Relaxed surfaces of Sn5O6 (P21/c)

Miller indices refer to the conventional cell with roughly a = 14.0 Å, b = 4.9 Å, c = 5.8 Å, beta = 91.1°. A slab's termination, or an adsorbate's site, needn't be the most stable one. Unless it was free, the lattice is the bulk crystal's, which may come from another functional.

A (100) slab (12 O and 10 Sn atoms), relaxed in r2SCAN with the first 6 atoms held:
22
Lattice="4.9072 0 0 0 5.7837 0 0 0 25.2434" pbc="T T F"
Sn 2.458 0.71 12.835
Sn 4.903 3.602 12.835
O 3.33 2.48 13.598
O 4.031 5.371 13.598
O 1.485 0.964 14.69
O 0.969 3.856 14.69
Sn 2.47 1.794 7.125
Sn 4.891 4.686 7.125
O 4.011 0.651 7.904
O 3.35 3.543 7.904
O 1.55 2.015 9.02
O 0.904 4.906 9.02
Sn 0.019 0.866 9.802
Sn 2.435 3.758 9.802
Sn 2.454 2.621 15.469
Sn 0 5.512 15.469
O 3.94 1.387 16.251
O 3.421 4.279 16.251
O 1.584 2.755 17.337
O 0.87 5.647 17.337
Sn 0.003 1.639 18.101
Sn 2.451 4.531 18.101

A (21-1) slab (48 O and 40 Sn atoms), relaxed in r2SCAN:
88
Lattice="7.5849 0 0 1.0286 15.7773 0 0 0 26.9853" pbc="T T F"
O 1.134 2.89 7.22
Sn 3.377 14.987 7.234
O 5.866 8.974 7.307
O 1.396 15.578 7.475
O 2.458 9.174 7.984
Sn 5.832 10.952 7.952
Sn 7.932 8.364 8.094
O 3.901 3.342 8.316
Sn 2.025 4.325 8.301
Sn 5.766 4.345 8.306
O 5.98 15.423 8.303
Sn 4.255 8.139 8.441
Sn 2.125 11.214 8.395
O 6.228 2.312 8.509
O 7.776 10.39 8.475
O 2.532 0.71 8.607
Sn 0.566 1.587 8.604
Sn 7.702 14.456 8.767
Sn 4.413 1.456 8.88
O 4.814 9.917 9.533
O 1.261 3.061 9.876
O 7.403 0.252 10.027
O 5.66 4.602 10.409
O 2.007 11.224 10.469
O 4.399 1.673 10.865
Sn 2.667 6.221 11.517
Sn 6.464 6.219 11.494
O 0.75 5.341 11.607
Sn 4.808 9.973 11.595
O 6.734 10.822 11.738
Sn 2.532 12.842 11.693
O 3.115 4.181 11.801
Sn 1 9.899 11.787
O 4.432 12.048 11.757
Sn 1.22 3.342 11.903
Sn 5.014 3.367 11.948
Sn 6.344 12.904 11.868
O 6.905 2.519 12.047
Sn 7.327 0.454 12.087
O 1.668 1.334 12.202
Sn 3.528 0.443 12.367
O 5.656 5.015 13.017
O 1.679 11.468 13.045
O 4.316 2.083 13.417
O 2.565 6.583 13.568
O 6.231 12.975 13.941
O 1.225 3.651 13.968
Sn 3.353 8.223 14.618
O 5.213 7.333 14.784
O 7.561 6.147 14.938
Sn 7.139 8.212 14.898
Sn 1.867 5.3 15.038
Sn 5.661 5.324 15.083
Sn 1.565 11.54 15.117
O 3.766 4.485 15.184
O 3.477 12.395 15.229
O 1.175 13.621 15.247
Sn 6.909 14.544 15.198
Sn 5.377 11.602 15.293
O 6.131 3.325 15.378
Sn 3.101 14.471 15.39
Sn 0.417 2.447 15.491
Sn 4.214 2.445 15.469
O 2.482 6.993 16.12
O 5.903 13.219 16.516
O 1.221 4.064 16.577
O 7.063 8.414 16.958
O 5.62 5.605 17.109
O 3.095 14.527 17.452
Sn 2.468 7.21 18.105
Sn 7.793 9.987 18.218
Sn 6.315 7.079 18.381
O 4.349 7.956 18.379
Sn 2.626 0.527 18.544
O 0.653 6.354 18.476
O 7.718 14.053 18.511
Sn 5.784 13.229 18.59
Sn 1.115 4.321 18.679
Sn 4.856 4.342 18.684
O 2.98 5.324 18.67
O 1.93 9.02 18.682
Sn 6.534 0.302 18.891
Sn 2.078 13.491 19.033
O 5.451 15.269 19.001
O 6.514 8.865 19.51
O 2.043 15.469 19.678
O 5.747 5.776 19.765
Sn 4.533 9.456 19.751

A (210) slab (36 O and 30 Sn atoms), relaxed in r2SCAN with the first 28 atoms held:
66
Lattice="5.7837 0 0 -0.2712 17.0832 0 0 0 27.6234" pbc="T T F"
Sn 3.602 3.653 11.432
O 3.245 14.775 11.352
Sn 3.47 16.861 11.697
O 0.353 14.401 11.886
O 4.277 7.297 12.181
Sn 4.392 13.261 12.168
Sn 4.531 9.374 12.45
O 1.385 7.001 12.604
Sn 5.512 5.806 12.949
O 3.856 4.612 13.294
Sn 0.71 2.238 13.448
O 0.964 4.315 13.717
Sn 0.578 15.435 13.73
O 4.617 14.295 14.012
Sn 1.5 11.835 14.201
Sn 1.64 7.96 14.466
O 1.725 13.92 14.546
O 2.48 2.361 14.6
O 5.653 6.834 14.742
Sn 2.621 4.397 14.957
O 5.371 1.959 15.173
O 2.762 6.432 15.315
Sn 3.602 0.834 15.449
O 3.245 11.956 15.369
Sn 3.47 14.042 15.714
O 0.353 11.582 15.902
O 4.277 4.478 16.198
Sn 4.392 10.442 16.185
Sn 2.817 8.253 7.465
O 4.578 9.264 7.492
O 1.567 9.533 8.664
Sn 5.533 8.599 9.054
O 3.779 7.486 9.276
Sn 0.705 4.988 9.411
O 0.905 7.062 9.711
O 4.935 0.134 10.127
Sn 0.751 1.263 10.089
Sn 1.484 14.706 10.161
Sn 1.72 10.759 10.351
O 2.464 5.161 10.592
O 1.7 16.789 10.581
O 5.611 9.764 10.699
Sn 2.619 7.195 10.947
O 5.375 4.758 11.165
O 2.731 9.236 11.356
Sn 4.524 6.565 16.451
O 1.419 4.187 16.639
Sn 5.531 3.01 16.958
O 3.809 1.836 17.281
O 0.903 1.547 17.816
Sn 0.585 12.575 17.779
O 4.618 11.418 18.031
Sn 1.402 9.004 18.165
Sn 1.644 5.175 18.496
O 1.734 11.048 18.561
O 5.63 4.104 18.736
Sn 2.65 1.735 18.949
Sn 5.724 0.105 19.154
O 3.187 8.997 19.292
O 2.726 3.681 19.492
O 0.207 8.657 19.74
Sn 3.492 11.052 19.747
Sn 4.433 7.465 19.793
O 4.468 1.669 19.949
O 1.694 0.49 20.102
Sn 4.643 3.664 20.54

A (110) slab (36 O and 30 Sn atoms), relaxed in r2SCAN with the first 29 atoms held:
66
Lattice="5.7837 0 0 -0.2712 14.8187 0 0 0 28.8857" pbc="T T F"
Sn 1.64 14.053 11.504
O 0.964 10.342 11.77
O 0.625 3.11 11.904
Sn 0.71 8.269 12.074
O -0.13 13.044 12.074
Sn 4.663 2.089 12.485
O 2.762 12.812 12.735
Sn 2.621 10.756 12.942
O 2.48 8.7 13.15
Sn 0.849 4.605 13.399
O 5.371 8.468 13.811
Sn 4.531 13.243 13.81
O 4.888 3.584 13.98
O 4.277 11.171 14.114
Sn 3.602 7.46 14.381
O 1.996 3.368 14.595
O 1.385 11 14.602
Sn 1.771 1.267 14.828
Sn 5.512 9.944 15.257
Sn 3.741 3.802 15.686
O 3.516 1.7 15.919
O 3.856 8.888 15.913
Sn 1.64 12.427 16.134
O 0.964 8.717 16.401
O 0.625 1.485 16.535
Sn 0.71 6.644 16.705
O -0.13 11.419 16.704
Sn 4.663 0.464 17.115
O 2.762 11.187 17.365
O 3.551 13.085 6.915
Sn 0.604 9.927 7.379
O 0.776 12.006 7.395
Sn 5.302 13.727 7.717
O 2.518 10.201 8.393
Sn 2.593 12.224 8.376
Sn 0.813 6.437 9.132
O 5.402 10.006 9.235
O 4.34 12.718 9.408
O 5.04 5.3 9.511
Sn 3.607 9.041 9.755
O 2.055 5.104 10.049
O 1.434 12.597 10.004
Sn 1.744 2.994 10.146
Sn 5.494 11.555 10.643
Sn 3.846 5.389 11.121
O 3.511 3.301 11.287
O 3.824 10.5 11.267
Sn 2.624 9.138 17.563
O 2.51 7.065 17.726
Sn 0.877 2.892 18.115
Sn 4.514 11.693 18.398
O 5.412 6.751 18.494
O 4.891 1.886 18.645
O 4.337 9.626 18.726
Sn 3.527 5.873 19.11
O 2.012 1.626 19.275
O 1.465 9.319 19.251
Sn 1.444 14.354 19.433
Sn 5.492 8.315 19.765
Sn 3.779 1.944 20.419
O 3.673 7.524 20.392
O 3.243 14.658 20.488
O 0.273 14.362 21.054
Sn 2.423 9.076 21.201
Sn 4.455 13.274 21.41
O 0.657 8.106 21.454
